Relaxed structures: R-3m Bi(0001) on Cmcm YGe(001)

9 cells of Bi(0001) on 7 of YGe(001), with [5-1-40] along [5-10]; the film is strained by +1.4% and −1.1% in the plane and +0.0% along its normal. The learned potential PET-MAD placed the film on the substrate, for up to three pairs of terminations. DFT then relaxed up to 6 Å on each side of the interface, with the rest of the substrate held and the rest of the film rigid, and the same atoms of each slab alone.

The interface (Bi54Ge42Y42), relaxed in r2SCAN+rVV10:
138
Lattice="-10.6909 5.3425 0 -8.5527 -10.6851 0 0 0 35.84" pbc="T T F"
Ge -17.101 -5.964 6.835
Ge -12.825 -5.964 6.835
Ge -8.549 -5.964 6.835
Ge -14.963 -0.622 6.835
Ge -10.687 -0.622 6.835
Ge -6.41 -0.622 6.835
Ge -2.134 -0.622 6.835
Y -8.551 -9.204 6.89
Y -14.966 -3.862 6.89
Y -10.689 -3.862 6.89
Y -6.413 -3.862 6.89
Y -12.827 1.481 6.89
Y -8.551 1.481 6.89
Y -4.275 1.481 6.89
Y -14.965 -6.756 8.836
Y -10.688 -6.756 8.836
Y -6.412 -6.756 8.836
Ge -17.104 -4.382 8.85
Ge -12.828 -4.382 8.85
Ge -8.552 -4.382 8.85
Ge -4.275 -4.382 8.85
Y -12.827 -1.413 8.836
Y -8.55 -1.413 8.836
Y -4.274 -1.413 8.836
Ge -10.69 0.96 8.85
Ge -6.413 0.96 8.85
Ge -2.137 0.96 8.85
Y -10.688 3.929 8.836
Y -8.55 -9.165 10.861
Ge -17.105 -6.199 10.871
Ge -12.829 -6.199 10.871
Ge -8.552 -6.199 10.871
Y -14.965 -3.823 10.861
Y -10.689 -3.823 10.861
Y -6.412 -3.823 10.861
Ge -14.967 -0.857 10.871
Ge -10.691 -0.857 10.871
Ge -6.414 -0.857 10.871
Ge -2.138 -0.857 10.871
Y -12.827 1.52 10.861
Y -8.55 1.52 10.861
Y -4.274 1.52 10.861
Y -14.973 -6.759 12.84
Y -10.698 -6.758 12.845
Y -6.412 -6.76 12.842
Ge -17.106 -4.354 12.83
Ge -12.831 -4.359 12.843
Ge -8.55 -4.365 12.85
Ge -4.268 -4.372 12.848
Y -12.82 -1.424 12.841
Y -8.549 -1.431 12.832
Y -4.279 -1.431 12.828
Ge -10.679 0.971 12.842
Ge -6.409 0.975 12.833
Ge -2.138 0.986 12.82
Y -10.695 3.921 12.836
Y -8.543 -9.118 14.831
Ge -17.118 -6.151 14.846
Ge -12.835 -6.156 14.843
Ge -8.549 -6.162 14.831
Ge -14.954 -0.818 14.837
Ge -10.671 -0.826 14.848
Ge -6.421 -0.821 14.836
Y -12.8 1.552 14.845
Y -8.528 1.556 14.838
Y -4.265 1.556 14.83
Y -14.964 -3.772 14.859
Y -10.69 -3.78 14.875
Y -6.401 -3.79 14.878
Ge -2.163 -0.817 14.854
Ge -8.55 -4.584 16.817
Ge -4.146 -4.59 16.815
Ge -17.134 -4.47 16.805
Ge -12.87 -4.532 16.828
Ge -10.573 0.802 16.804
Ge -6.349 0.829 16.776
Ge -2.123 0.885 16.761
Y -10.731 4.019 16.848
Y -15.019 -6.657 16.899
Y -10.731 -6.68 16.945
Y -4.316 -1.406 16.863
Y -6.398 -6.688 16.971
Y -12.763 -1.363 16.993
Y -8.521 -1.391 16.96
Bi -6.233 -3.639 18.728
Bi -10.646 -3.341 18.77
Bi -14.999 -2.895 18.923
Bi -8.665 -7.794 19.14
Bi -12.299 1.159 19.22
Bi -13.098 -7.263 19.348
Bi -8.956 4.029 19.435
Bi -3.011 -0.35 19.526
Bi -7.717 0.414 19.497
Bi -6.301 -6.383 20.498
Bi -12.646 -1.637 20.562
Bi -10.673 -5.991 20.676
Bi -8.332 -2.338 20.701
Bi -15.082 -5.396 20.787
Bi -8.929 -10.287 20.891
Bi -3.938 -2.981 20.87
Bi -5.228 1.061 21.161
Bi -9.943 1.684 21.169
Bi -14.643 -0.178 23.247
Bi -11.319 -8.466 23.253
Bi -8.473 -4.933 23.269
Bi -12.985 -4.335 23.285
Bi -17.501 -3.725 23.269
Bi -5.628 -1.415 23.298
Bi -10.129 -0.814 23.27
Bi -7.294 2.784 23.26
Bi -11.827 3.362 23.283
Bi -8.902 -7.524 24.889
Bi -13.416 -6.93 24.889
Bi -6.051 -3.962 24.889
Bi -10.565 -3.369 24.889
Bi -15.079 -2.775 24.889
Bi -3.2 -0.401 24.889
Bi -7.714 0.193 24.889
Bi -12.228 0.787 24.889
Bi -9.377 4.348 24.889
Bi -9.335 -10.121 27.433
Bi -6.484 -6.559 27.433
Bi -10.998 -5.965 27.433
Bi -15.512 -5.372 27.433
Bi -3.633 -2.997 27.433
Bi -8.147 -2.404 27.433
Bi -12.661 -1.81 27.433
Bi -5.296 1.158 27.433
Bi -9.81 1.752 27.433
Bi -11.414 -8.541 29.029
Bi -8.563 -4.979 29.029
Bi -13.077 -4.385 29.029
Bi -17.591 -3.792 29.029
Bi -5.713 -1.417 29.029
Bi -10.226 -0.824 29.029
Bi -14.74 -0.23 29.029
Bi -7.376 2.738 29.029
Bi -11.889 3.332 29.029

The strained slab of R-3m Bi(0001) alone (Bi54), relaxed in r2SCAN+rVV10:
54
Lattice="-10.6909 5.3425 0 -8.5527 -10.6851 0 0 0 23.04" pbc="T T F"
Bi -8.778 -7.485 6.596
Bi -13.293 -6.891 6.596
Bi -5.928 -3.924 6.598
Bi -10.442 -3.33 6.596
Bi -14.955 -2.736 6.597
Bi -3.077 -0.361 6.598
Bi -7.591 0.232 6.598
Bi -12.105 0.826 6.597
Bi -9.254 4.388 6.597
Bi -9.189 -10.062 8.215
Bi -6.338 -6.501 8.215
Bi -10.852 -5.907 8.214
Bi -15.367 -5.313 8.215
Bi -3.487 -2.939 8.215
Bi -8.002 -2.346 8.214
Bi -12.515 -1.752 8.215
Bi -5.151 1.218 8.215
Bi -9.665 1.81 8.215
Bi -11.289 -8.495 10.701
Bi -8.438 -4.933 10.701
Bi -12.952 -4.339 10.701
Bi -17.465 -3.746 10.701
Bi -5.587 -1.371 10.701
Bi -10.101 -0.778 10.701
Bi -14.615 -0.184 10.701
Bi -7.25 2.784 10.701
Bi -11.764 3.378 10.701
Bi -8.85 -7.512 12.303
Bi -13.364 -6.918 12.303
Bi -5.999 -3.95 12.303
Bi -10.513 -3.356 12.303
Bi -15.027 -2.763 12.303
Bi -3.148 -0.388 12.303
Bi -7.662 0.205 12.303
Bi -12.176 0.799 12.303
Bi -9.325 4.361 12.303
Bi -9.283 -10.108 14.847
Bi -6.432 -6.547 14.847
Bi -10.946 -5.953 14.847
Bi -15.46 -5.36 14.847
Bi -3.581 -2.985 14.847
Bi -8.095 -2.392 14.847
Bi -12.609 -1.798 14.847
Bi -5.244 1.17 14.847
Bi -9.758 1.764 14.847
Bi -11.362 -8.528 16.444
Bi -8.511 -4.967 16.444
Bi -13.025 -4.373 16.444
Bi -17.539 -3.779 16.444
Bi -5.661 -1.405 16.444
Bi -10.175 -0.811 16.444
Bi -14.688 -0.218 16.444
Bi -7.324 2.75 16.444
Bi -11.837 3.344 16.444
